Relaxed surfaces of Ta2SbO6F3 (I222)

Miller indices refer to the conventional cell with roughly a = 10.6 Å, b = 18.2 Å, c = 7.5 Å. A slab's termination, or an adsorbate's site, needn't be the most stable one. Unless it was free, the lattice is the bulk crystal's, which may come from another functional.

A (110) slab (24 F, 48 O, 8 Sb and 16 Ta atoms), relaxed in PBEsol:
96
Lattice="7.5317 0 0 3.7658 10.5629 0 0 0 33.3557" pbc="T T F"
F 5.637 2.753 7.51
F 5.662 7.886 7.462
O 5.636 5.326 8.717
O 7.606 3.268 9.226
O 9.429 5.329 9.172
Ta 5.646 7.124 9.173
O 3.69 7.401 9.19
O 7.604 7.369 9.218
O 3.695 3.246 9.262
Sb 5.65 3.431 9.265
Ta 1.881 3.535 9.723
Ta 9.42 7.147 9.736
F 1.86 1.424 10.005
F 5.67 1.495 9.962
F 5.662 9.178 9.971
F 9.399 9.164 10.073
O 5.621 6.65 11.132
O 3.767 0.055 11.241
O 5.666 3.935 11.167
O 11.294 10.561 11.252
O 1.863 3.877 11.51
O 9.448 6.786 11.529
Sb 5.649 10.544 11.45
Ta 5.647 0.105 11.562
Ta 5.647 5.332 12.417
O 1.865 1.386 12.805
O 5.665 1.473 12.812
Sb 9.416 5.328 12.844
O 5.675 9.135 12.793
O 3.783 5.261 12.873
O 7.516 5.337 12.855
O 9.389 9.32 12.894
F 5.626 6.729 14.036
F 5.686 3.88 14.15
F 1.847 3.944 14.274
F 9.438 6.681 14.288
Ta 1.884 1.774 14.63
Ta 5.654 8.695 14.598
Sb 5.647 1.967 14.7
Ta 9.407 8.879 14.74
O 3.755 2.118 14.765
O 7.541 2.059 14.819
O 3.757 8.509 14.827
O 7.541 8.449 14.854
O 5.682 10.535 15.132
O 5.613 0.087 15.275
F 1.903 2.375 16.631
F 5.629 2.544 16.641
F 5.629 8.125 16.715
F 9.434 8.295 16.724
O 1.847 0.019 18.081
O 5.682 0.134 18.224
O 3.757 2.16 18.528
O 7.541 2.22 18.502
O 7.541 8.611 18.536
Ta 1.876 1.79 18.616
O 3.755 8.551 18.59
Sb 5.647 8.702 18.656
Ta 9.416 8.895 18.726
Ta 5.654 1.974 18.758
F 1.907 3.988 19.068
F 9.379 6.725 19.082
F 5.686 6.79 19.205
F 5.626 3.94 19.32
O 1.858 1.35 20.461
O 7.516 5.333 20.501
Sb 9.416 5.341 20.511
O 3.783 5.408 20.483
O 5.665 9.196 20.544
O 5.675 1.534 20.563
O 9.397 9.283 20.551
Ta 5.647 5.337 20.939
Ta 1.882 0.002 21.794
O 1.916 3.883 21.827
O 9.394 6.792 21.846
Sb 5.649 0.125 21.906
O 3.762 0.108 22.104
O 7.533 0.052 22.115
O 5.621 4.019 22.224
O 5.666 6.734 22.189
F 1.867 1.505 23.283
F 5.662 1.492 23.385
F 5.67 9.174 23.394
F 9.391 9.245 23.35
Ta 1.889 3.522 23.62
Ta 9.413 7.135 23.632
O 7.604 3.3 24.137
Sb 5.65 7.238 24.091
O 3.695 7.423 24.094
O 7.606 7.402 24.129
O 3.69 3.269 24.166
Ta 5.646 3.545 24.183
O 9.429 5.341 24.184
O 5.636 5.343 24.638
F 5.637 7.916 25.846
F 5.662 2.783 25.893

A (010) slab (24 F, 48 O, 8 Sb and 16 Ta atoms), relaxed in PBEsol:
96
Lattice="7.5317 0 0 0 10.616 0 0 0 33.1024" pbc="T T F"
F 1.865 2.79 7.426
F 5.667 7.826 7.426
O 1.863 5.305 8.834
O 5.669 5.311 8.834
O 7.483 3.229 9.213
O 3.814 3.258 9.167
Sb 1.882 3.384 9.214
Sb 5.65 7.231 9.214
O 0.049 7.387 9.213
O 3.717 7.358 9.167
Ta 5.647 3.582 9.529
Ta 1.885 7.034 9.529
F 1.908 1.467 9.882
F 5.625 1.509 9.903
F 1.907 9.107 9.903
F 5.624 9.149 9.882
O 0 0 11.01
O 3.766 0 11.092
O 1.901 3.877 11.176
O 5.63 6.738 11.176
O 5.626 4.007 11.303
O 1.906 6.609 11.303
Ta 5.657 0.07 11.394
Ta 1.875 10.546 11.394
Ta 1.887 5.12 12.534
Ta 5.645 5.496 12.534
O 1.845 1.286 12.736
O 5.688 1.436 12.664
O 1.843 9.18 12.664
O 5.687 9.33 12.736
O 0 5.308 12.832
O 3.766 5.308 12.88
F 1.865 3.791 14.052
F 5.667 3.874 14.1
F 1.865 6.742 14.1
F 5.667 6.825 14.052
Ta 1.881 1.722 14.564
Sb 5.651 1.922 14.553
O 3.758 2.058 14.642
O 3.774 8.558 14.642
Sb 1.881 8.694 14.553
Ta 5.65 8.893 14.564
O 0.008 2.045 14.727
O 7.524 8.571 14.727
O 5.632 0.046 15.115
O 1.9 10.57 15.115
F 5.607 2.453 16.516
F 1.924 8.163 16.516
F 1.924 2.453 16.587
F 5.607 8.163 16.587
O 1.9 0.046 17.987
O 5.632 10.57 17.987
O 7.524 2.045 18.375
O 0.008 8.571 18.375
Ta 5.65 1.722 18.539
Sb 1.881 1.922 18.549
O 3.774 2.058 18.46
O 3.758 8.558 18.46
Sb 5.651 8.694 18.549
Ta 1.881 8.893 18.539
F 1.865 3.874 19.002
F 5.667 6.742 19.002
F 5.667 3.791 19.05
F 1.865 6.825 19.05
O 3.766 5.308 20.223
O 0 5.308 20.271
O 5.687 1.286 20.367
O 1.843 1.436 20.438
O 5.688 9.18 20.438
O 1.845 9.33 20.367
Ta 5.645 5.12 20.568
Ta 1.887 5.496 20.568
Ta 1.875 0.07 21.708
Ta 5.657 10.546 21.708
O 1.906 4.007 21.8
O 5.626 6.609 21.8
O 5.63 3.877 21.926
O 1.901 6.738 21.926
O 3.766 0 22.01
O 0 0 22.092
F 1.907 1.509 23.199
F 5.624 1.467 23.22
F 1.908 9.149 23.22
F 5.625 9.107 23.199
Ta 1.885 3.582 23.574
Ta 5.647 7.034 23.574
O 0.049 3.229 23.89
O 3.717 3.258 23.935
Sb 5.65 3.384 23.888
Sb 1.882 7.231 23.888
O 3.814 7.358 23.935
O 7.483 7.387 23.89
O 1.863 5.311 24.269
O 5.669 5.305 24.269
F 5.667 2.79 25.677
F 1.865 7.826 25.677

A (112) slab (36 F, 72 O, 12 Sb and 24 Ta atoms), relaxed in PBEsol with the first 58 atoms held:
144
Lattice="11.2141 0 0 -1.3648 18.6893 0 0 0 27.449" pbc="T T F"
O 4.215 15.739 11.467
O 6.801 8.475 11.649
O 0.367 17.605 11.642
F 10.637 3.521 11.87
F 6.687 17.139 11.901
F 4.314 12.947 12.014
F 1.689 7.769 12.052
O 5.546 2.868 12.266
O -0.602 12.429 12.281
O 6.665 14.374 12.398
O 1.774 4.985 12.638
Ta 3.069 6.347 12.742
Ta 6.245 12.586 12.676
Sb 7.964 15.802 12.708
Ta 1.377 3.127 12.765
F 4.445 8 12.808
F 0.863 1.12 12.855
O 2.253 14.349 12.947
O 8.783 5.05 13.031
O 10.556 8.622 12.987
F 5.681 10.497 12.982
F 9.247 17.349 12.994
O 4.45 18.09 13.03
O 7.994 12.173 13.306
O 4.398 5.192 13.354
O 3.024 2.73 13.527
Sb 6.261 8.626 13.464
O 9.258 14.582 13.501
Ta 0.052 17.893 13.505
Sb 4.819 3.385 13.943
O 6.738 6.789 13.898
Ta 9.665 12.806 13.897
O 1.788 18.492 13.915
O 7.987 9.317 14.069
O 0.402 16.148 14.058
O 0.341 3.265 14.375
F 6.707 3.972 14.399
F 10.27 10.863 14.406
O 5.449 12.733 14.418
O 7.22 16.307 14.381
O 2.539 7.005 14.456
F 5.345 1.542 14.574
F 0.396 13.389 14.609
Ta 8.01 5.664 14.667
Ta 9.689 8.892 14.68
Sb 1.752 14.897 14.696
Ta 3.485 18.106 14.689
O 3.12 16.289 14.816
O 9.24 7.061 14.951
O 5.392 8.927 15.126
O -0.753 18.486 15.133
F 0.498 8.461 15.385
F 3.083 13.532 15.354
F 9.339 4.269 15.498
F 5.349 17.78 15.536
O 9.206 12.879 15.75
O 4.423 3.75 15.765
O 0.476 5.696 15.882
F 2.005 2.114 7.601
O 4.428 6.751 7.645
O 6.993 11.994 7.845
F 8.728 15.973 7.778
F 6.918 7.71 8.488
F 6.7 2.164 9.03
O 2.709 4.331 8.983
O -0.25 16.663 9.002
Sb 3.633 6.045 9.092
F 1.861 6.9 9.146
F 2.343 0.341 9.266
Ta 2.63 2.525 9.323
Ta 7.786 11.994 9.372
O 8.342 13.836 9.403
Ta 9.473 15.328 9.356
F 7.641 9.94 9.454
O 9.807 11.444 9.555
F 3.995 13.808 9.641
O -0.295 14.108 9.651
O 5.364 4.78 9.788
O 4.344 2.257 9.867
F 5.656 18.152 9.881
Sb 1.221 17.215 10.047
Ta 7.739 8.036 10.108
O 9.555 8.48 10.28
O 1.875 15.425 10.291
Ta 6.035 3.241 10.416
O 8.084 6.251 10.438
O 2.99 17.922 10.437
Sb -0.073 12.397 10.472
F 0.637 9.766 10.653
O 1.796 12.591 10.653
O 7.943 3.574 10.769
O 6.572 12.011 10.822
O 1.624 2.601 10.883
O 3.689 6.446 10.949
O 8.814 15.965 10.963
O 10.739 6.246 11.202
Ta 2.943 14.153 11.16
Sb 9.253 4.895 11.252
Ta -0.125 8.114 11.341
Ta 4.625 17.473 11.293
Ta 0.195 3.929 16.148
O 5.537 15.1 16.114
Sb 1.795 7.19 16.293
Ta 6.832 16.489 16.291
O 7.241 5.678 16.404
O 9.422 9.447 16.385
O 2.961 18.65 16.417
Ta 5.029 13.321 16.456
O 1.127 14.847 16.525
O 8.158 18.002 16.545
F 3.201 8.795 16.556
O 1.872 3.56 16.74
F 4.507 11.145 16.837
O 3.199 5.965 16.872
Ta 5.228 9.319 16.907
O 8.108 15.247 16.917
Sb -1.223 18.121 16.986
O 0.698 17.291 17.086
O 6.894 9.893 17.213
O 6.697 12.898 17.38
Sb 8.523 13.416 17.41
Ta 3.666 4.297 17.465
F 10.417 3.281 17.599
Ta 3.012 0.327 17.784
O 1.063 0.898 17.776
O 3.951 13.569 17.785
O 1.105 7.63 17.935
O 5.357 7.707 17.884
F 6.084 17.014 17.926
F 3.754 2.162 17.961
Ta 0.197 15.521 18.021
Sb 6.67 6.281 18.141
O 5.336 4.885 18.169
O 8.166 7.494 18.155
O 10.18 14.074 18.187
F 8.914 11.742 18.305
O 9.902 16.685 18.311
Ta 8.549 9.35 18.392
F 2.827 4.279 19.14
F 10.278 9.438 19.083
O 2.133 18.327 19.274
F 1.203 15.4 19.539
F 7.19 5.678 19.842
O 7.592 9.774 19.777

A (112) slab (36 F, 72 O, 12 Sb and 24 Ta atoms), relaxed in PBEsol with the first 58 atoms held:
144
Lattice="11.2141 0 0 -1.3648 18.6893 0 0 0 27.449" pbc="T T F"
O 4.215 15.739 11.467
O 6.801 8.475 11.649
O 0.367 17.605 11.642
F 10.637 3.521 11.87
F 6.687 17.139 11.901
F 4.314 12.947 12.014
F 1.689 7.769 12.052
O 5.546 2.868 12.266
O -0.602 12.429 12.281
O 6.665 14.374 12.398
O 1.774 4.985 12.638
Ta 3.069 6.347 12.742
Ta 6.245 12.586 12.676
Sb 7.964 15.802 12.708
Ta 1.377 3.127 12.765
F 4.445 8 12.808
F 0.863 1.12 12.855
O 2.253 14.349 12.947
O 8.783 5.05 13.031
O 10.556 8.622 12.987
F 5.681 10.497 12.982
F 9.247 17.349 12.994
O 4.45 18.09 13.03
O 7.994 12.173 13.306
O 4.398 5.192 13.354
O 3.024 2.73 13.527
Sb 6.261 8.626 13.464
O 9.258 14.582 13.501
Ta 0.052 17.893 13.505
Sb 4.819 3.385 13.943
O 6.738 6.789 13.898
Ta 9.665 12.806 13.897
O 1.788 18.492 13.915
O 7.987 9.317 14.069
O 0.402 16.148 14.058
O 0.341 3.265 14.375
F 6.707 3.972 14.399
F 10.27 10.863 14.406
O 5.449 12.733 14.418
O 7.22 16.307 14.381
O 2.539 7.005 14.456
F 5.345 1.542 14.574
F 0.396 13.389 14.609
Ta 8.01 5.664 14.667
Ta 9.689 8.892 14.68
Sb 1.752 14.897 14.696
Ta 3.485 18.106 14.689
O 3.12 16.289 14.816
O 9.24 7.061 14.951
O 5.392 8.927 15.126
O -0.753 18.486 15.133
F 0.498 8.461 15.385
F 3.083 13.532 15.354
F 9.339 4.269 15.498
F 5.349 17.78 15.536
O 9.206 12.879 15.75
O 4.423 3.75 15.765
O 0.476 5.696 15.882
F 1.995 2.114 7.598
O 4.395 6.766 7.646
O 6.987 12.001 7.845
F 8.778 15.905 7.769
F 6.913 7.696 8.494
F 6.686 2.165 9.031
O 2.688 4.335 8.985
O -0.24 16.641 9.007
Sb 3.621 6.043 9.095
F 1.848 6.913 9.177
F 2.332 0.341 9.269
Ta 2.616 2.525 9.321
F 7.617 9.935 9.44
Ta 7.775 11.992 9.374
O 8.325 13.83 9.43
Ta 9.496 15.29 9.372
O 9.784 11.43 9.549
F 3.994 13.81 9.64
O -0.298 14.051 9.669
O 5.344 4.784 9.777
O 4.328 2.259 9.864
F 5.655 18.137 9.874
Sb 1.222 17.212 10.047
Ta 7.741 8.043 10.106
O 9.563 8.496 10.267
O 1.873 15.42 10.296
Ta 6.021 3.246 10.413
O 8.083 6.263 10.447
O 2.99 17.924 10.435
Sb -0.061 12.324 10.479
F 0.587 9.894 10.724
O 1.804 12.577 10.659
O 7.908 3.584 10.788
O 6.562 11.997 10.83
O 1.617 2.6 10.886
O 3.688 6.447 10.953
O 8.826 15.956 10.969
Sb 9.251 4.894 11.244
O 10.735 6.287 11.239
Ta 2.937 14.144 11.158
Ta -0.123 8.136 11.338
Ta 4.625 17.47 11.291
Ta 0.192 3.926 16.145
O 5.535 15.103 16.118
Sb 1.795 7.184 16.281
Ta 6.833 16.492 16.29
O 7.243 5.679 16.408
O 9.424 9.445 16.389
O 2.962 18.651 16.418
Ta 5.031 13.323 16.451
O 1.126 14.845 16.526
O 8.158 18.003 16.545
F 3.189 8.778 16.555
O 1.869 3.559 16.738
F 4.499 11.133 16.849
O 3.187 5.964 16.883
Ta 5.227 9.315 16.907
O 8.107 15.248 16.917
Sb -1.222 18.121 16.985
O 0.7 17.289 17.089
O 6.892 9.884 17.214
O 6.698 12.895 17.377
Sb 8.522 13.416 17.408
Ta 3.662 4.29 17.465
F 10.416 3.268 17.593
Ta 3.013 0.323 17.784
O 1.064 0.897 17.777
O 3.951 13.558 17.781
O 1.092 7.629 17.929
O 5.352 7.704 17.888
F 6.086 17.017 17.926
F 3.752 2.163 17.959
Ta 0.196 15.519 18.021
Sb 6.667 6.278 18.141
O 5.329 4.887 18.17
O 8.158 7.499 18.166
O 10.178 14.073 18.189
F 8.921 11.737 18.294
O 9.902 16.684 18.308
Ta 8.555 9.351 18.387
F 2.825 4.272 19.142
F 10.282 9.414 19.086
O 2.137 18.328 19.276
F 1.202 15.397 19.54
F 7.202 5.659 19.832
O 7.6 9.796 19.772

A (100) slab (24 F, 48 O, 8 Sb and 16 Ta atoms), relaxed in PBEsol:
96
Lattice="7.5317 0 0 0 18.2648 0 0 0 27.8919" pbc="T T F"
F 5.651 2.37 7.358
F 1.881 15.895 7.358
F 5.647 0.054 8.874
F 1.884 18.211 8.874
O 0.07 1.93 9.125
O 3.694 1.934 9.119
O 3.838 16.331 9.119
O 7.462 16.335 9.125
Sb 5.648 2.088 9.218
Sb 1.884 16.177 9.218
Ta 1.883 1.897 9.681
O 5.649 4.005 9.684
O 1.883 14.26 9.684
Ta 5.649 16.367 9.681
F 5.652 6.843 9.884
F 1.879 11.422 9.884
O 1.882 3.728 10.123
O 5.65 14.537 10.123
Ta 5.649 5.326 10.981
Ta 1.883 12.939 10.981
O 5.644 1.58 11.118
O 1.888 16.684 11.118
O 0.077 5.52 11.171
O 3.689 5.525 11.162
O 3.843 12.74 11.162
O 7.455 12.745 11.171
O 1.888 1.296 11.397
O 5.643 16.968 11.397
Ta 1.885 5.022 11.516
Ta 5.647 13.243 11.516
O 5.642 3.949 12.447
O 1.889 14.316 12.447
F 5.646 6.8 12.67
F 1.886 11.464 12.67
Ta 5.648 2.164 12.899
O 1.893 3.794 12.873
F 1.886 6.505 12.921
F 5.645 11.76 12.921
O 5.639 14.47 12.873
Ta 1.884 16.101 12.899
Sb 1.884 1.875 13.287
O 3.793 1.867 13.282
O 7.507 1.881 13.27
O 0.024 16.384 13.27
O 3.739 16.398 13.282
Sb 5.647 16.389 13.287
F 5.658 0.028 13.776
F 1.874 18.236 13.776
F 1.892 9.104 14.115
F 5.64 9.161 14.115
O 0.027 7.266 14.61
O 3.741 7.252 14.622
Sb 5.65 7.257 14.605
Sb 1.881 11.008 14.605
O 3.79 11.013 14.622
O 7.504 10.999 14.61
F 5.652 2.628 14.971
O 5.659 5.338 15.019
Ta 1.882 6.969 14.993
Ta 5.649 11.296 14.993
O 1.873 12.927 15.019
F 1.879 15.637 14.971
F 1.88 2.332 15.222
F 5.652 15.933 15.222
O 1.877 5.184 15.445
O 5.655 13.081 15.445
Ta 5.65 4.11 16.375
Ta 1.881 14.155 16.375
O 5.654 7.836 16.495
O 1.877 10.429 16.495
O 3.842 3.612 16.721
O 7.455 3.607 16.729
O 0.077 14.658 16.729
O 3.689 14.652 16.721
O 1.878 7.552 16.774
O 5.653 10.713 16.774
Ta 1.883 3.807 16.911
Ta 5.649 14.458 16.911
O 5.648 5.404 17.769
O 1.884 12.861 17.769
F 1.887 2.29 18.008
F 5.645 15.975 18.008
O 1.883 5.127 18.207
Ta 5.649 7.235 18.211
Ta 1.883 11.03 18.211
O 5.649 13.137 18.207
Sb 1.882 7.045 18.674
Sb 5.65 11.22 18.674
O 3.836 7.202 18.767
O 7.46 7.198 18.773
O 0.072 11.066 18.773
O 3.696 11.062 18.767
F 1.881 9.078 19.018
F 5.65 9.187 19.018
F 1.885 6.763 20.534
F 5.647 11.502 20.534

A (121) slab (36 F, 72 O, 12 Sb and 24 Ta atoms), relaxed in PBEsol with the first 63 atoms held:
144
Lattice="11.2141 0 0 2.4956 12.7748 0 0 0 30.0469" pbc="T T F"
O 1.671 1.877 11.851
O 6.058 12.556 11.879
F 6.758 3.977 12.032
F 8.133 10.817 11.974
O 8.785 2.243 12.087
O 10.571 0.065 12.158
O 4.389 2.416 12.403
F 4.135 7.887 12.547
O 4.424 5.23 12.599
O 3.285 10.43 12.566
Sb 10.022 10.852 12.717
F 9.318 4.751 12.831
Ta 11.341 5.575 12.885
O 1.829 6.32 12.888
Sb 3.039 1.175 13.059
Sb 8.041 3.322 13.462
O 11.817 10.815 13.492
Ta 13.464 11.667 13.605
Sb 3.555 6.418 13.801
F 4.204 12.627 13.798
F 9.496 9.277 13.862
O 6.747 1.971 14.004
O 10.474 6.805 14.078
O 9.295 11.927 14.104
O 11.79 4.301 14.227
F 4.394 0.379 14.343
O 2.538 2.291 14.512
O 7.277 4.674 14.557
F 5.371 6.595 14.69
O 9.34 2.754 14.808
O 10.556 0.158 14.989
O 3.014 7.815 14.968
O 3.077 5.006 15.054
Ta 6.34 0.626 15.229
F 2.764 10.44 15.195
F 8.127 7.081 15.314
Ta 1.805 3.73 15.533
Ta 9.991 7.96 15.534
O 11.688 8.815 15.663
O 8.011 0.745 16.087
Ta 9.76 1.499 16.111
Ta 6.747 5.698 16.081
F 0.477 2.248 16.197
Ta 2.21 8.807 16.39
O 5.393 1.732 16.467
O 9.026 9.308 16.501
F 8.231 11.867 16.526
O 5.418 4.533 16.674
O 10.356 6.812 16.948
O 1.033 4.715 16.976
F 3.109 2.976 17.071
F 4.229 8.912 17.128
O 6.256 7.178 17.184
O 8.042 5 17.255
O 1.859 7.351 17.5
F 10.324 0.047 17.644
O 9.474 2.59 17.663
O 13.108 10.165 17.696
Sb 4.997 3.012 17.814
F 6.789 9.685 17.928
Ta 8.811 10.51 17.982
O 10.514 11.255 17.985
Sb 11.724 6.11 18.156
F 1.934 0.162 6.38
O 6.933 0.316 7.417
O 5.799 8.139 7.545
F 6.636 3.216 7.608
Sb 1.617 5.999 7.567
O 4.305 1.554 7.72
O 3.586 6.165 7.857
Ta 2.743 0.701 7.985
Sb 7.762 8.681 8.077
Sb 12.981 11.177 8.325
Sb 6.233 1.568 8.533
F 1.153 4.344 8.665
Ta 5.083 6.89 8.729
O 1.67 1.844 8.908
O 12.203 7.114 8.945
O 11.666 9.834 8.889
O 5.566 12.043 9.09
F 7.157 7.035 9.248
F 9.599 7.992 9.162
O 7.433 10 9.401
O 12.37 12.592 9.432
F 7.993 1.731 9.654
O 3.098 10.517 9.668
O 5.54 0.033 9.883
O 5.513 2.724 9.939
F 5.455 5.342 9.892
O 4.31 7.917 9.95
Ta 11.335 8.468 10.131
F 10.697 2.174 10.226
Ta 1.318 3.065 10.481
O 3.038 3.856 10.536
Ta 6.89 11.566 10.474
Ta 9.264 0.78 10.991
O 1.778 8.623 11.044
Ta 3.508 9.383 11.08
F 5.441 10.047 11.069
Ta 4.795 3.816 11.31
O 11.57 4.398 11.331
F 10.792 6.878 11.326
O 10.381 9.548 11.349
O 10.45 12.334 11.518
Sb 5.545 8.295 18.544
O 6.761 3.018 18.635
Ta 8.436 3.835 18.834
F 10.421 4.768 18.853
F 4.482 1.55 18.982
Sb 12.234 11.316 18.961
O 4.183 4.161 19.13
O 7.707 11.729 19.117
O 4.014 7.048 19.287
O 9.215 9.383 19.36
F 1.809 5.443 19.484
O 11.072 7.22 19.572
O 4.8 9.626 19.683
F 2.589 11.87 19.834
O 8.021 5.287 19.989
O 6.651 7.736 19.976
O 11.851 9.803 20.055
F 8.963 2.773 20.308
O 11.221 12.487 20.283
Ta 3.989 5.382 20.525
O 3.849 7.417 20.715
Ta 10.516 8.586 20.728
Ta 6.974 12.229 20.711
F 2.939 0.479 20.813
O 5.624 5.37 21.211
Ta 7.456 6.519 21.404
O 8.985 7.606 21.43
Ta 5.312 9.064 21.533
O 6.54 10.689 21.561
O 5.979 0.114 21.651
O 9.956 10.389 21.818
Ta 10.236 12.145 21.789
F 2.933 4.634 21.861
O 11.445 2.519 22.116
F 11.53 8.167 22.237
O 6.292 7.702 22.451
O 4.037 9.548 22.59
F 7.904 5.4 22.83
O 1.058 2.258 22.939
F 11.116 12.671 23.332

A (011) slab (24 F, 48 O, 8 Sb and 16 Ta atoms), relaxed in PBEsol with the first 50 atoms held:
96
Lattice="10.616 0 0 -5.308 9.8783 0 0 0 30.8851" pbc="T T F"
F -2.443 7.655 12.004
F 2.443 7.713 12.028
O 5.308 3.748 12.314
O 0.01 9.027 12.544
Ta -1.765 9.582 12.681
Sb 1.88 9.554 12.67
F 9.15 0.133 12.772
F 1.501 0.173 12.792
O -2.096 5.167 12.903
O 2.096 5.17 12.896
O 4.01 1.424 13.285
O 6.737 1.471 13.3
Ta 0.075 1.523 13.456
Ta 5.383 2.613 13.86
O -1.298 2.711 14.03
O 1.429 2.665 14.016
O -2.096 8.847 14.413
O 2.096 8.844 14.419
F 3.842 4.003 14.544
F 6.809 3.963 14.524
Ta -1.765 4.432 14.635
Sb 1.88 4.46 14.645
O 0.01 4.987 14.772
O 0 0.388 15.002
F 2.443 6.301 15.288
F -2.443 6.359 15.311
O 5.308 2.105 15.71
O -0.01 7.655 15.872
Sb -1.88 8.118 16.154
Ta 1.765 8.145 16.166
F -3.842 8.513 16.404
F 3.807 8.556 16.418
O -1.991 3.952 16.47
O 1.991 3.951 16.472
Ta 10.541 0.103 16.898
O -1.429 9.835 16.972
O 1.298 9.792 16.95
O 9.187 1.308 17.306
O 1.298 1.351 17.329
Ta 5.233 1.161 17.381
O -1.991 7.191 17.808
O 1.991 7.192 17.806
F 3.807 2.587 17.861
F 6.774 2.63 17.875
Ta 1.765 2.998 18.113
Sb 8.736 3.025 18.125
O -0.01 3.488 18.407
O 5.308 9.038 18.569
F -2.443 4.784 18.967
F 2.443 4.842 18.991
O 3.336 1.92 7.499
F 7.527 0.578 7.589
F -2.362 9.135 8.629
Sb 3.532 1.035 9.072
O 5.43 0.603 9.189
F 1.225 1.808 9.215
O 9.097 1.872 9.177
Ta 7.174 1.221 9.3
F 1.973 6.925 9.618
O 6.642 2.993 9.736
Ta -0.19 2.858 9.97
O 4.035 2.915 10.029
O -1.421 4.329 10.108
O 1.237 4.298 10.25
Ta 5.292 4.127 10.522
O 6.749 5.621 10.586
F 3.839 5.523 10.661
O 7.52 0.238 10.868
O 3.283 0.373 10.933
Sb -2.046 5.823 11.142
Ta 1.642 5.851 11.112
O -0.147 6.417 11.304
O -0.14 2.119 11.638
O 5.365 0.792 19.233
Sb 1.928 6.778 19.617
O 0.126 6.026 19.672
Ta -1.663 6.711 19.66
O 2.077 2.254 19.847
O 8.489 2.329 19.881
F 6.678 6.975 19.851
O 3.809 6.885 20.137
Ta 5.197 8.292 20.237
O -1.239 8.357 20.206
O 1.441 8.431 20.368
Ta 0.063 9.761 20.997
O -4 9.22 21.139
O 3.954 9.438 21.064
F -2.131 5.935 21.304
Sb 1.885 1.189 21.442
O 3.771 0.835 21.479
Ta 8.75 1.377 21.462
O 0.034 1.732 21.544
O 6.889 0.896 21.583
F -0.027 8.793 22.619
F 8.587 2.222 23.111
F 2.083 1.886 23.182

A (010) slab (24 F, 48 O, 8 Sb and 16 Ta atoms), relaxed in PBEsol:
96
Lattice="7.5317 0 0 0 10.616 0 0 0 33.2271" pbc="T T F"
F 1.884 7.827 7.433
F 1.883 2.744 7.459
O 1.876 5.302 8.709
O 5.659 5.316 9.003
O 7.464 3.247 9.217
O 3.833 3.263 9.212
Sb 1.882 3.4 9.222
Ta 1.882 7.105 9.162
O 3.841 7.366 9.161
O 7.457 7.382 9.161
Sb 5.65 7.137 9.645
Ta 5.649 3.555 9.661
F 1.892 1.461 9.892
F 1.89 9.097 9.913
F 5.639 1.519 10.027
F 5.64 9.113 9.992
O 1.883 3.89 11.143
O 1.881 6.608 11.104
O 3.784 10.603 11.119
O 7.512 10.605 11.091
O 5.647 3.996 11.437
Ta 1.88 10.532 11.384
Ta 5.651 0.067 11.524
O 5.65 6.768 11.511
Ta 1.883 5.271 12.392
O 1.871 1.288 12.72
O 1.868 9.19 12.674
O 5.661 1.431 12.788
Ta 5.649 5.388 12.791
O 5.663 9.322 12.845
O 0.024 5.316 12.906
O 3.741 5.317 12.903
F 1.884 3.762 13.939
F 1.883 6.806 14.053
F 5.646 3.885 14.26
F 5.647 6.753 14.274
Ta 1.881 1.787 14.523
Sb 1.881 8.739 14.567
Sb 5.65 1.875 14.695
O 3.765 2.054 14.736
O 3.77 8.572 14.726
Ta 5.65 8.864 14.677
O 0.002 2.066 14.758
O 7.527 8.559 14.752
O 1.879 10.614 15.096
O 5.652 0.012 15.251
F 1.897 8.179 16.541
F 1.895 2.459 16.61
F 5.637 2.459 16.617
F 5.634 8.179 16.686
O 1.879 0.012 17.976
O 5.653 10.614 18.131
Sb 1.882 1.875 18.532
O 3.767 2.054 18.491
O 7.53 2.066 18.469
O 0.004 8.559 18.475
O 3.761 8.572 18.501
Ta 1.882 8.864 18.55
Ta 5.65 1.787 18.705
Sb 5.651 8.739 18.66
F 1.886 3.885 18.967
F 1.885 6.753 18.954
F 5.648 6.806 19.174
F 5.648 3.762 19.288
O 3.791 5.317 20.324
O 7.507 5.316 20.322
O 1.87 1.431 20.439
Ta 1.883 5.388 20.436
O 1.869 9.322 20.382
O 5.661 1.288 20.507
O 5.664 9.19 20.553
Ta 5.649 5.271 20.835
Ta 1.88 0.067 21.703
O 1.882 6.768 21.716
O 1.884 3.996 21.79
Ta 5.652 10.532 21.843
O 5.649 3.89 22.084
O 5.651 6.608 22.123
O 0.02 10.605 22.136
O 3.748 10.603 22.108
F 1.892 1.519 23.2
F 1.891 9.113 23.235
F 5.64 1.461 23.335
F 5.642 9.097 23.314
Ta 1.883 3.555 23.566
Sb 1.882 7.137 23.582
O 0.067 3.247 24.01
O 3.699 3.263 24.015
Sb 5.649 3.4 24.005
Ta 5.649 7.105 24.065
O 0.075 7.382 24.066
O 3.691 7.366 24.066
O 1.873 5.316 24.224
O 5.656 5.302 24.518
F 5.649 2.744 25.768
F 5.647 7.827 25.794
